Relaxed structures: Fm-3m NbN(100) on P63mc ZnO(10-10)

5 cells of NbN(100) on 3 of ZnO(10-10), with [011] along [1-210]; the film is strained by +3.8% and +0.2% in the plane and −0.5% along its normal. The learned potential PET-MAD placed the film on the substrate, for up to three pairs of terminations. DFT then relaxed up to 6 Å on each side of the interface, with the rest of the substrate held and the rest of the film rigid, and the same atoms of each slab alone.

The interface (30 N, 30 Nb, 48 O and 48 Zn atoms), relaxed in r2SCAN+rVV10:
156
Lattice="3.232 0 0 0 15.6056 0 0 0 48" pbc="T T F"
O 1.613 3.217 7.133
O 1.613 8.418 7.133
O 1.613 13.62 7.133
Zn 1.609 5.027 7.457
Zn 1.609 10.229 7.457
Zn 1.609 15.431 7.457
Zn 3.229 2.608 7.935
Zn 3.229 7.809 7.935
Zn 3.229 13.011 7.935
O 3.225 0.644 8.062
O 3.225 5.846 8.062
O 3.225 11.047 8.062
O 3.231 3.235 9.892
O 3.231 8.436 9.892
O 3.231 13.638 9.892
Zn 3.231 5.194 9.964
Zn 3.231 10.396 9.964
Zn 3.231 15.598 9.964
O 1.615 0.644 10.841
Zn 1.615 2.624 10.809
O 1.615 5.846 10.841
Zn 1.615 7.826 10.809
O 1.615 11.048 10.841
Zn 1.615 13.028 10.809
Zn 1.616 0.002 12.695
O 1.616 3.228 12.695
Zn 1.616 5.204 12.695
O 1.616 8.43 12.695
Zn 1.616 10.406 12.695
O 1.616 13.632 12.695
O 0 0.627 13.628
Zn 0 2.603 13.628
O 0 5.829 13.628
Zn 0 7.805 13.628
O 0 11.031 13.628
Zn 0 13.007 13.628
Zn 0 0.002 15.494
O 0 3.228 15.494
Zn 0 5.204 15.494
O 0 8.43 15.494
Zn 0 10.406 15.494
O 0 13.632 15.494
O 1.616 0.627 16.427
Zn 1.616 2.603 16.427
O 1.616 5.829 16.427
Zn 1.616 7.805 16.427
O 1.616 11.031 16.427
Zn 1.616 13.007 16.427
Zn 1.616 0.002 18.293
O 1.616 3.228 18.293
Zn 1.616 5.204 18.293
O 1.616 8.43 18.293
Zn 1.616 10.406 18.293
O 1.616 13.632 18.293
O 0 0.627 19.226
Zn 0 2.603 19.226
O 0 5.829 19.226
Zn 0 7.805 19.226
O 0 11.031 19.226
Zn 0 13.007 19.226
Zn 0 0.002 21.092
O 0 3.228 21.092
Zn 0 5.204 21.092
O 0 8.43 21.092
Zn 0 10.406 21.092
O 0 13.632 21.092
O 1.616 0.627 22.025
Zn 1.616 2.603 22.025
O 1.616 5.829 22.025
Zn 1.616 7.805 22.025
O 1.616 11.031 22.025
Zn 1.616 13.007 22.025
O 1.61 3.23 23.873
Zn 1.6 5.189 23.865
O 1.586 8.496 23.863
Zn 1.628 10.481 23.922
O 1.627 13.611 23.902
Zn 1.626 15.592 23.904
Zn 3.226 2.532 24.73
Zn 3.201 7.846 24.714
O 3.217 5.872 24.784
Zn 0.011 13.03 24.841
O 0.011 0.582 24.878
O 0.013 11.037 24.942
O 3.216 3.254 26.537
Zn 3.182 5.185 26.59
O 3.132 8.306 26.649
O 0.022 13.744 26.717
Zn 0.03 0.156 26.838
Zn 0.049 10.285 26.798
Zn 1.502 7.475 27.377
Zn 1.598 2.9 27.517
Zn 1.636 12.935 27.45
O 1.649 0.949 27.695
O 1.569 5.494 27.669
O 1.672 11.002 27.708
N 3.22 3.112 29.683
N 0.173 9.463 29.707
N 0.063 15.478 29.738
Nb 1.65 1.268 29.842
Nb 1.529 4.928 29.848
N 0.032 6.421 29.86
Nb 1.753 10.929 29.883
N 0.112 12.491 29.855
Nb 1.847 8.059 30.047
Nb 1.706 14.082 30.067
Nb 3.221 3.229 31.774
Nb 3.175 0.105 31.978
N 1.592 1.666 32.039
Nb 3.147 6.117 31.984
Nb 3.199 9.415 31.979
Nb 3.139 12.496 32.048
N 1.576 4.649 32.094
N 1.567 7.757 32.115
N 1.567 10.963 32.108
N 1.543 14.066 32.139
N 0.078 3.116 34.14
N 0.094 0.023 34.184
N 0.091 6.231 34.187
N 0.105 9.357 34.184
N 0.116 12.49 34.229
Nb 1.731 1.59 34.307
Nb 1.749 4.649 34.342
Nb 1.758 7.807 34.332
Nb 1.783 10.919 34.339
Nb 1.777 14.063 34.337
Nb 2.918 0.031 36.403
N 1.302 1.591 36.403
Nb 2.918 3.152 36.403
N 1.302 4.713 36.403
Nb 2.918 6.273 36.403
N 1.302 7.834 36.403
Nb 2.918 9.394 36.403
N 1.302 10.955 36.403
Nb 2.918 12.515 36.403
N 1.302 14.076 36.403
N 2.925 0.036 38.557
N 2.925 3.158 38.557
N 2.925 6.279 38.557
N 2.925 9.4 38.557
N 2.925 12.521 38.557
Nb 1.307 1.595 38.718
Nb 1.307 4.716 38.718
Nb 1.307 7.837 38.718
Nb 1.307 10.958 38.718
Nb 1.307 14.079 38.718
Nb 2.919 0.035 40.637
Nb 2.919 3.156 40.637
Nb 2.919 6.277 40.637
Nb 2.919 9.398 40.637
Nb 2.919 12.519 40.637
N 1.308 1.597 40.902
N 1.308 4.718 40.902
N 1.308 7.839 40.902
N 1.308 10.96 40.902
N 1.308 14.082 40.902

The strained slab of Fm-3m NbN(100) alone (30 N and 30 Nb atoms), relaxed in r2SCAN+rVV10:
60
Lattice="3.232 0 0 0 15.6056 0 0 0 25.6" pbc="T T F"
N 0.14 0.038 7.181
N 0.132 3.157 7.204
N 0.129 6.284 7.193
N 0.128 9.398 7.189
N 0.127 12.524 7.205
Nb 1.787 1.592 7.505
Nb 1.767 4.724 7.51
Nb 1.778 7.844 7.504
Nb 1.761 10.959 7.509
Nb 1.781 14.092 7.506
Nb 3.141 0.03 9.46
Nb 3.14 3.156 9.473
Nb 3.143 6.264 9.467
Nb 3.145 9.4 9.466
Nb 3.143 12.51 9.475
N 1.526 1.593 9.593
N 1.526 4.711 9.601
N 1.531 7.833 9.59
N 1.528 10.955 9.601
N 1.528 14.073 9.594
N 0.113 0.039 11.655
N 0.111 3.159 11.665
N 0.114 6.281 11.66
N 0.114 9.401 11.659
N 0.111 12.524 11.666
Nb 1.768 1.594 11.813
Nb 1.77 4.723 11.816
Nb 1.77 7.841 11.813
Nb 1.771 10.959 11.817
Nb 1.768 14.09 11.814
Nb 2.935 0.029 13.883
N 1.319 1.589 13.883
Nb 2.935 3.15 13.883
N 1.319 4.71 13.883
Nb 2.935 6.271 13.883
N 1.319 7.832 13.883
Nb 2.935 9.392 13.883
N 1.319 10.953 13.883
Nb 2.935 12.513 13.883
N 1.319 14.074 13.883
N 2.942 0.034 16.037
N 2.942 3.155 16.037
N 2.942 6.277 16.037
N 2.942 9.398 16.037
N 2.942 12.519 16.037
Nb 1.325 1.593 16.198
Nb 1.325 4.714 16.198
Nb 1.325 7.835 16.198
Nb 1.325 10.956 16.198
Nb 1.325 14.077 16.198
Nb 2.937 0.033 18.117
Nb 2.937 3.154 18.117
Nb 2.937 6.275 18.117
Nb 2.937 9.396 18.117
Nb 2.937 12.517 18.117
N 1.325 1.595 18.381
N 1.325 4.716 18.381
N 1.325 7.837 18.381
N 1.325 10.958 18.381
N 1.325 14.079 18.381
